Relaxed structures from a DFT study of the reaction Si-CH3 + NH3 → Si-NH2 + CH4 of one molecule with one Si-CH3 bond in hydrogenated amorphous silicon carbide (SiC:H) with 42% H (modelled as Si40C44H60)

They can include metastable forms, forms that only their symmetry keeps from distorting, and reference structures, such as a clean host or a free molecule. Many lattices were held, and may come from another functional. Learned potentials proposed many of the starting structures, and made any amorphous part.

A cell of the film with the gas or its products, at a minimum along the reaction's path (44 C, 63 H, 1 N and 40 Si atoms), relaxed in r2SCAN+rVV10:
148
Lattice="11.2553 -0.079 0.1815 -0.0796 11.4437 -0.0946 0.1815 -0.0948 11.2771" pbc="T T T"
C 0.786 3.067 0.037
Si 0.361 6.843 0.044
C 6.62 2.882 0.351
C 1.983 5.986 0.368
H 9.553 5.614 0.513
C 1.689 0.167 0.596
H 7.148 6.17 0.653
H 1.744 8.935 0.693
H 3.247 3.652 0.87
Si 7.89 1.642 0.985
Si 1.9 4.26 0.985
H 2.654 6.555 1.02
H 4.347 10.018 0.987
C 9.364 2.868 1.065
Si 8.765 8.022 1.053
H 4.447 1.757 1.195
H 6.397 3.576 1.177
Si 11.012 11.323 1.19
C 7.636 6.571 1.545
C 10.596 7.663 1.539
Si 11.003 2.114 1.551
H 8.983 3.731 1.627
C 8.001 9.72 1.595
H 6.931 9.502 1.732
H 11.085 8.561 1.924
H 8.202 5.759 2.002
Si 2.368 0.814 2.245
C 4.184 1.482 2.218
H 6.832 6.854 2.233
H 10.525 6.964 2.388
H 5.368 10.425 2.501
C 7.389 1.003 2.748
C 0.865 1.932 2.815
H 4.009 4.251 2.769
C 1.468 4.702 2.785
H 0.418 5.052 2.774
Si 5.531 0.4 3.021
Si 8.491 10.937 3.005
C 10.432 10.873 2.965
H 2.072 5.572 3.061
Si 4.286 2.947 3.414
H 8.59 3.412 3.505
H 2.114 10.137 3.748
C 2.017 11.228 3.742
H 8.129 6.883 3.811
H 9.743 8.233 3.819
Si 7.54 2.457 3.932
Si 1.432 3.245 3.92
Si 0.367 0.579 3.987
H 8.07 5.283 4.031
N 8.676 6.094 4.143
C 5.865 3.186 4.339
Si 10.167 9.547 4.334
H 5.934 5.971 4.351
H 6.923 8.335 4.596
C 2.992 2.515 4.696
C 8.636 10.473 4.845
C 5.027 0.384 4.854
Si 3.151 0.635 5.108
H 8.783 6.246 5.142
H 5.217 10.841 5.14
H 9.899 4.721 5.171
H 3.257 5.481 5.161
Si 5.688 4.818 5.256
H 0.897 8.723 5.389
Si 7.609 9.16 5.636
Si 5.858 1.851 5.705
C 7.806 1.917 5.705
Si 0.109 3.13 5.766
H 10.398 6.72 5.847
C 11.209 9.136 5.846
C 10.972 1.13 5.914
C 3.915 5.019 5.912
Si 9.107 0.558 6.071
C 9.916 4.195 6.128
H 0.208 10.123 6.219
Si 3.23 3.326 6.333
H 4.408 8.4 6.496
Si 8.272 3.503 6.639
H 6.228 11.037 6.632
H 3.982 5.732 6.738
C 6.804 4.807 6.773
Si 10.248 7.805 6.839
C 6.562 10.027 6.817
C 2.57 0.305 6.93
H 10.185 4.937 6.889
H 2.497 9.029 6.927
C 1.482 3.113 7.108
C 8.415 8.158 7.08
C 4.786 2.414 7.16
Si 1.029 1.266 7.271
H 2.784 7.197 7.528
Si 5.236 9.065 7.535
Si 7.297 6.557 7.694
H 0.205 6.203 7.818
C 8.784 0.118 7.865
Si 2.625 10.149 7.874
H 8.6 2.976 7.986
H 1.259 3.657 8.035
Si 3.973 0.928 8.05
Si 5.775 3.751 8.076
Si 7.876 9.935 8.089
H 7.94 0.764 8.168
C 10.993 7.045 8.396
H 10.471 9.842 8.438
C 4.392 10.544 8.395
H 9.603 0.402 8.514
H 2.361 5.801 8.454
C 2.72 6.839 8.564
C 5.916 7.591 8.589
H 8.407 4.546 8.687
H 6.749 2.982 8.884
C 8.211 5.569 9.003
C 0.494 0.912 9.06
H 3.022 2.734 9.16
C 4.807 4.757 9.325
Si 4.471 6.596 9.296
Si 1.194 7.769 9.274
H 10.84 1.419 9.423
C 1.589 9.626 9.379
H 3.825 4.299 9.47
Si 11.254 10.512 9.51
C 3.304 1.769 9.603
H 10.151 3.115 9.559
Si 9.686 6.423 9.643
H 7.581 5.484 9.902
C 7.165 10.046 9.884
H 9.301 8.701 9.97
Si 5.346 10.652 10.002
Si 7.007 8.213 10.096
H 4.113 2.01 10.298
H 5.327 4.569 10.276
C 8.815 7.846 10.434
H 5.539 0.621 10.504
Si 1.706 1.441 10.488
H 2.631 5.883 10.663
H 4.412 6.946 10.728
H 7.292 3.367 10.841
Si 10.578 3.582 10.906
C 10.481 5.415 10.991
H 4.437 8.657 11.071
Si 2.426 9.929 11.077
C 10.261 10.411 11.074
H 5.862 2.416 11.228
C 4.278 9.734 11.213
H 6.264 7.822 11.308
H 10.409 9.348 11.294
Si 8.37 10.717 11.274

A cell of the film with the gas or its products, at a minimum along the reaction's path (44 C, 63 H, 1 N and 40 Si atoms), relaxed in r2SCAN+rVV10:
148
Lattice="11.2553 -0.079 0.1815 -0.0796 11.4437 -0.0946 0.1815 -0.0948 11.2771" pbc="T T T"
C 4.202 9.881 0
C 0.854 3.058 0.098
Si 0.49 6.836 0.074
Si 8.292 10.824 0.065
H 6.159 7.939 0.165
C 6.707 2.843 0.386
C 2.089 5.942 0.381
H 9.649 5.648 0.62
C 1.771 0.162 0.659
H 6.156 5.905 0.723
H 1.901 8.916 0.722
Si 7.988 1.643 1.05
H 3.293 3.592 0.968
Si 1.962 4.24 1.046
H 2.775 6.525 1.001
H 4.433 10.109 1.048
C 9.443 2.882 1.145
H 4.58 5.207 1.144
H 6.46 3.519 1.212
Si 8.995 8.084 1.234
H 4.537 1.763 1.274
Si 11.098 11.324 1.256
C 5.426 5.776 1.52
Si 11.078 2.114 1.619
C 10.849 7.747 1.594
H 9.051 3.748 1.697
H 0.143 8.715 1.726
C 8.141 9.755 1.672
H 7.085 9.469 1.806
H 5.085 6.757 1.867
N 8.268 6.755 2.08
H 7.261 6.748 2.187
Si 2.454 0.805 2.311
C 4.273 1.47 2.292
H 5.888 5.238 2.348
H 10.84 7.083 2.471
H 5.492 10.425 2.578
C 7.484 1.026 2.821
C 1.525 4.708 2.837
H 0.469 5.039 2.824
C 0.954 1.931 2.875
H 3.971 4.208 2.894
H 8.676 6.569 2.992
C 10.523 10.878 3.039
Si 5.629 0.403 3.096
H 2.117 5.591 3.103
Si 8.583 10.963 3.084
Si 4.346 2.928 3.501
H 8.619 3.504 3.581
H 2.191 10.137 3.827
C 2.101 11.229 3.815
H 9.777 8.23 3.886
Si 7.615 2.493 3.995
Si 1.512 3.249 3.977
Si 0.453 0.585 4.057
C 5.933 3.196 4.401
H 6.165 5.975 4.436
Si 10.243 9.542 4.396
H 7.075 8.274 4.67
C 3.056 2.508 4.776
C 5.109 0.391 4.926
C 8.721 10.473 4.92
Si 3.23 0.638 5.183
H 9.872 4.764 5.165
H 3.367 5.49 5.175
H 5.301 10.852 5.22
Si 5.807 4.83 5.317
H 0.963 8.664 5.43
Si 7.702 9.144 5.708
C 0.03 9.172 5.715
Si 5.936 1.864 5.77
C 7.883 1.934 5.769
Si 0.17 3.161 5.806
H 10.321 6.722 5.85
C 4.019 5.043 5.94
C 11.046 1.153 5.979
Si 9.181 0.567 6.142
C 9.963 4.236 6.122
H 0.306 10.071 6.274
Si 3.312 3.352 6.391
H 4.505 8.372 6.595
Si 8.35 3.524 6.698
H 6.315 11.027 6.691
H 4.066 5.768 6.757
C 6.892 4.818 6.851
H 10.232 4.996 6.863
Si 10.296 7.78 6.891
C 6.65 10.02 6.881
C 2.648 0.326 7
H 2.595 9.06 6.96
C 4.864 2.433 7.224
C 1.547 3.151 7.159
C 8.494 8.172 7.182
Si 1.106 1.294 7.328
H 2.876 7.229 7.543
Si 5.332 9.063 7.618
Si 7.387 6.567 7.783
C 8.855 0.121 7.936
H 0.251 6.171 7.913
Si 2.716 10.164 7.927
H 8.725 3.005 8.037
Si 4.058 0.942 8.115
H 1.324 3.685 8.093
Si 5.856 3.768 8.138
H 8.005 0.761 8.237
Si 7.964 9.924 8.162
H 2.449 5.818 8.442
C 4.484 10.556 8.45
C 11.049 7.034 8.459
H 10.556 9.849 8.492
H 9.67 0.415 8.587
C 2.804 6.854 8.571
C 6.014 7.598 8.69
H 8.499 4.56 8.768
H 6.83 3.001 8.948
C 0.576 0.927 9.115
C 8.288 5.575 9.099
H 3.099 2.738 9.231
Si 4.541 6.614 9.343
Si 1.283 7.768 9.301
H 3.859 4.322 9.443
C 4.855 4.769 9.366
C 1.679 9.629 9.424
Si 0.09 10.602 9.375
H 10.92 1.427 9.49
H 10.214 3.138 9.639
C 3.385 1.773 9.672
Si 9.759 6.423 9.754
H 7.651 5.475 9.992
C 7.266 10.034 9.964
Si 5.452 10.67 10.051
Si 7.096 8.205 10.229
H 9.36 8.671 10.166
H 5.327 4.541 10.332
H 4.191 2.018 10.369
H 5.663 0.648 10.506
Si 1.784 1.441 10.549
C 8.89 7.803 10.626
H 2.716 5.791 10.666
H 4.43 7.001 10.758
H 7.376 3.346 10.888
Si 10.65 3.595 10.987
C 10.575 5.426 11.09
Si 2.529 9.937 11.12
C 10.36 10.421 11.124
H 5.965 2.354 11.249
H 4.561 8.708 11.174
H 10.524 9.358 11.33

A cell of the film after the reaction, with the volatile product taken out (43 C, 59 H, 1 N and 40 Si atoms), relaxed in r2SCAN+rVV10:
143
Lattice="11.2553 -0.079 0.1815 -0.0796 11.4437 -0.0946 0.1815 -0.0948 11.2771" pbc="T T T"
C 4.186 9.84 0.008
C 0.874 3.065 0.106
Si 0.473 6.844 0.097
Si 8.285 10.826 0.074
H 6.168 7.838 0.156
C 6.713 2.894 0.421
C 2.088 5.969 0.402
H 9.642 5.635 0.608
C 1.778 0.166 0.661
H 1.848 8.928 0.739
H 3.342 3.639 0.932
Si 1.997 4.253 1.039
H 2.781 6.54 1.029
Si 7.987 1.661 1.059
C 9.456 2.885 1.145
H 4.425 10.041 1.059
H 6.493 3.594 1.242
Si 8.936 8.062 1.209
H 4.543 1.756 1.262
Si 11.102 11.327 1.259
Si 11.091 2.119 1.621
C 10.777 7.705 1.622
H 9.07 3.756 1.692
H 7.106 6.623 1.717
C 8.128 9.752 1.677
H 0.051 8.667 1.805
H 7.067 9.489 1.813
N 8.097 6.713 1.927
Si 2.462 0.813 2.312
C 4.28 1.485 2.286
H 10.735 7.004 2.47
H 5.486 10.44 2.568
C 7.493 1.028 2.826
H 4.112 4.257 2.822
C 1.567 4.705 2.836
H 0.517 5.051 2.811
C 0.958 1.931 2.88
H 8.209 6.61 2.934
C 10.526 10.873 3.042
Si 5.634 0.414 3.095
H 2.168 5.579 3.109
Si 8.585 10.961 3.088
Si 4.383 2.956 3.477
H 8.649 3.49 3.587
H 2.211 10.147 3.835
C 2.111 11.238 3.817
H 9.753 8.226 3.891
Si 7.635 2.489 4.004
Si 1.528 3.251 3.974
Si 0.458 0.583 4.06
C 5.955 3.19 4.408
H 6.173 5.955 4.388
Si 10.238 9.537 4.397
H 7.078 8.273 4.682
C 3.085 2.534 4.756
C 5.119 0.395 4.925
C 8.723 10.476 4.928
Si 3.244 0.654 5.176
H 9.887 4.767 5.161
H 3.383 5.504 5.179
H 5.303 10.852 5.214
Si 5.824 4.831 5.305
H 0.96 8.651 5.426
Si 7.703 9.147 5.718
C 0.03 9.163 5.711
Si 5.949 1.864 5.773
C 7.897 1.933 5.779
Si 0.183 3.162 5.803
C 4.04 5.055 5.938
H 10.303 6.721 5.858
C 11.054 1.152 5.984
C 9.978 4.239 6.117
Si 9.189 0.566 6.154
H 0.311 10.064 6.266
Si 3.329 3.363 6.384
H 4.497 8.379 6.603
Si 8.366 3.528 6.698
H 6.31 11.028 6.699
C 6.904 4.823 6.846
H 4.097 5.778 6.756
H 10.249 4.996 6.859
Si 10.294 7.78 6.897
C 6.646 10.021 6.889
C 2.66 0.333 6.997
H 2.591 9.059 6.971
C 4.873 2.437 7.224
C 1.562 3.154 7.153
C 8.492 8.177 7.195
Si 1.116 1.298 7.33
H 2.884 7.216 7.573
Si 5.327 9.066 7.627
Si 7.387 6.567 7.788
H 0.262 6.173 7.907
Si 2.716 10.168 7.933
C 8.853 0.119 7.95
H 8.747 3.016 8.038
Si 4.064 0.948 8.117
H 1.341 3.692 8.085
Si 5.871 3.766 8.139
H 8.005 0.765 8.243
Si 7.956 9.923 8.175
H 2.452 5.809 8.477
C 11.056 7.031 8.458
H 10.559 9.855 8.492
C 4.481 10.56 8.465
H 9.666 0.413 8.604
C 2.808 6.845 8.603
C 6.007 7.596 8.692
H 8.482 4.553 8.784
H 6.849 2.989 8.938
C 0.585 0.929 9.118
C 8.286 5.573 9.107
H 3.101 2.744 9.227
Si 1.278 7.769 9.316
C 4.898 4.765 9.391
Si 4.55 6.602 9.362
C 1.677 9.629 9.43
Si 0.089 10.604 9.38
H 10.93 1.432 9.49
H 3.919 4.296 9.529
H 10.237 3.134 9.638
C 3.393 1.782 9.671
Si 9.765 6.418 9.747
H 7.66 5.491 10.01
C 7.251 10.024 9.983
H 9.362 8.679 10.147
Si 5.437 10.657 10.076
Si 7.092 8.188 10.225
H 5.416 4.577 10.344
H 4.2 2.031 10.365
H 5.64 0.629 10.568
Si 1.794 1.445 10.553
C 8.892 7.809 10.601
H 2.71 5.839 10.686
H 4.465 6.96 10.79
H 7.384 3.373 10.906
Si 10.668 3.595 10.987
C 10.578 5.423 11.086
Si 2.515 9.93 11.131
C 10.356 10.422 11.131
H 4.535 8.669 11.154
H 5.955 2.422 11.301
H 10.516 9.36 11.344

A cell of the film after the reaction, with the volatile product taken out (43 C, 59 H, 1 N and 40 Si atoms), relaxed in r2SCAN+rVV10:
143
Lattice="11.2553 -0.079 0.1815 -0.0796 11.4437 -0.0946 0.1815 -0.0948 11.2771" pbc="T T T"
C 0.928 2.993 0.041
Si 0.53 6.772 0.031
H 6.224 7.763 0.095
C 2.144 5.896 0.336
C 6.767 2.824 0.357
H 9.698 5.564 0.543
C 1.832 0.094 0.596
H 1.907 8.854 0.671
H 3.396 3.565 0.866
Si 8.041 1.589 0.993
Si 2.052 4.18 0.974
H 2.841 6.466 0.96
H 4.479 9.984 0.994
C 9.51 2.814 1.079
Si 8.995 7.989 1.147
H 4.598 1.684 1.197
H 6.545 3.52 1.181
Si 11.156 11.255 1.193
Si 11.145 2.047 1.556
H 9.124 3.685 1.628
C 10.838 7.637 1.554
C 8.183 9.68 1.612
H 7.155 6.586 1.717
H 0.112 8.602 1.729
H 7.122 9.416 1.749
N 8.158 6.644 1.872
Si 2.516 0.741 2.247
C 4.335 1.412 2.221
H 10.804 6.943 2.408
H 5.543 10.367 2.505
H 0.571 4.979 2.746
C 7.547 0.957 2.76
C 1.012 1.859 2.815
H 4.166 4.186 2.756
C 1.621 4.633 2.77
H 8.326 6.506 2.867
Si 5.688 0.342 3.03
H 2.222 5.506 3.043
C 10.58 10.801 2.976
Si 8.639 10.89 3.022
Si 4.437 2.884 3.412
H 8.701 3.42 3.523
H 9.806 8.154 3.824
H 2.265 10.075 3.771
C 2.165 11.166 3.752
Si 7.689 2.418 3.938
Si 1.581 3.179 3.909
Si 0.512 0.511 3.995
C 6.009 3.118 4.343
H 6.225 5.882 4.321
Si 10.291 9.464 4.331
H 7.131 8.201 4.617
C 3.139 2.462 4.691
C 5.173 0.324 4.861
C 8.777 10.404 4.862
Si 3.299 0.583 5.111
H 9.942 4.697 5.098
H 3.437 5.434 5.116
H 5.357 10.781 5.149
Si 5.878 4.759 5.239
H 1.014 8.58 5.36
C 0.084 9.091 5.645
Si 6.003 1.792 5.709
C 7.951 1.861 5.714
Si 0.237 3.09 5.738
Si 7.756 9.076 5.653
H 10.358 6.649 5.793
C 11.109 1.08 5.919
C 4.093 4.983 5.874
Si 9.243 0.493 6.088
C 10.032 4.167 6.053
H 0.364 9.993 6.199
Si 3.383 3.291 6.319
H 4.552 8.307 6.539
Si 8.419 3.456 6.633
H 6.364 10.957 6.635
H 4.152 5.705 6.693
C 6.957 4.751 6.782
H 10.302 4.923 6.797
Si 10.348 7.709 6.831
C 6.7 9.949 6.825
C 2.714 0.261 6.932
H 2.646 8.988 6.905
C 1.616 3.082 7.088
C 8.546 8.105 7.129
C 4.927 2.366 7.159
Si 1.17 1.226 7.264
H 2.938 7.142 7.506
Si 5.382 8.993 7.562
Si 7.442 6.495 7.722
H 0.317 6.102 7.842
C 8.908 0.047 7.885
Si 2.771 10.097 7.867
H 8.8 2.943 7.972
H 1.395 3.62 8.02
Si 4.119 0.875 8.052
Si 5.925 3.694 8.076
Si 8.011 9.851 8.11
H 8.059 0.692 8.177
H 2.506 5.736 8.411
C 11.111 6.961 8.393
H 10.614 9.782 8.427
C 4.536 10.488 8.4
H 9.72 0.341 8.539
C 2.862 6.773 8.536
C 6.062 7.524 8.628
H 8.543 4.483 8.714
H 6.904 2.915 8.873
C 8.343 5.502 9.039
C 0.639 0.857 9.053
H 3.158 2.672 9.164
Si 1.334 7.697 9.25
C 4.956 4.694 9.331
Si 4.604 6.53 9.297
Si 0.144 10.532 9.315
H 10.983 1.36 9.425
C 1.732 9.558 9.365
H 3.981 4.221 9.482
C 3.447 1.708 9.606
H 10.291 3.063 9.574
Si 9.82 6.348 9.682
H 7.716 5.414 9.941
C 7.306 9.95 9.918
Si 5.493 10.587 10.009
H 9.415 8.608 10.083
Si 7.146 8.114 10.162
H 4.255 1.953 10.302
H 5.484 4.515 10.279
H 5.702 0.56 10.496
Si 1.848 1.373 10.488
C 8.947 7.737 10.537
H 2.764 5.763 10.618
H 4.516 6.893 10.723
H 7.439 3.308 10.846
Si 10.722 3.523 10.922
C 10.634 5.352 11.021
H 4.595 8.602 11.098
Si 2.571 9.859 11.065
C 10.411 10.351 11.066
H 6.01 2.355 11.234
C 4.424 9.679 11.221
H 10.568 9.288 11.277
Si 8.521 10.659 11.285
